Relaxed surfaces of ScAs (Fm-3m)

Miller indices refer to the conventional cell with roughly a = 5.5 Å. A slab's termination, or an adsorbate's site, needn't be the most stable one. Unless it was free, the lattice is the bulk crystal's, which may come from another functional.

A (100) slab (6 As and 6 Sc atoms), relaxed in r2SCAN:
12
Lattice="3.8714 0 0 0 3.8714 0 0 0 28.5875" pbc="T T F"
As 1.936 1.936 7.361
Sc 0 0 7.561
As 0 0 10.206
Sc 1.936 1.936 10.165
Sc 0 0 12.94
As 1.936 1.936 12.912
Sc 1.936 1.936 15.648
As 0 0 15.676
Sc 0 0 18.422
As 1.936 1.936 18.381
Sc 1.936 1.936 21.027
As 0 0 21.226
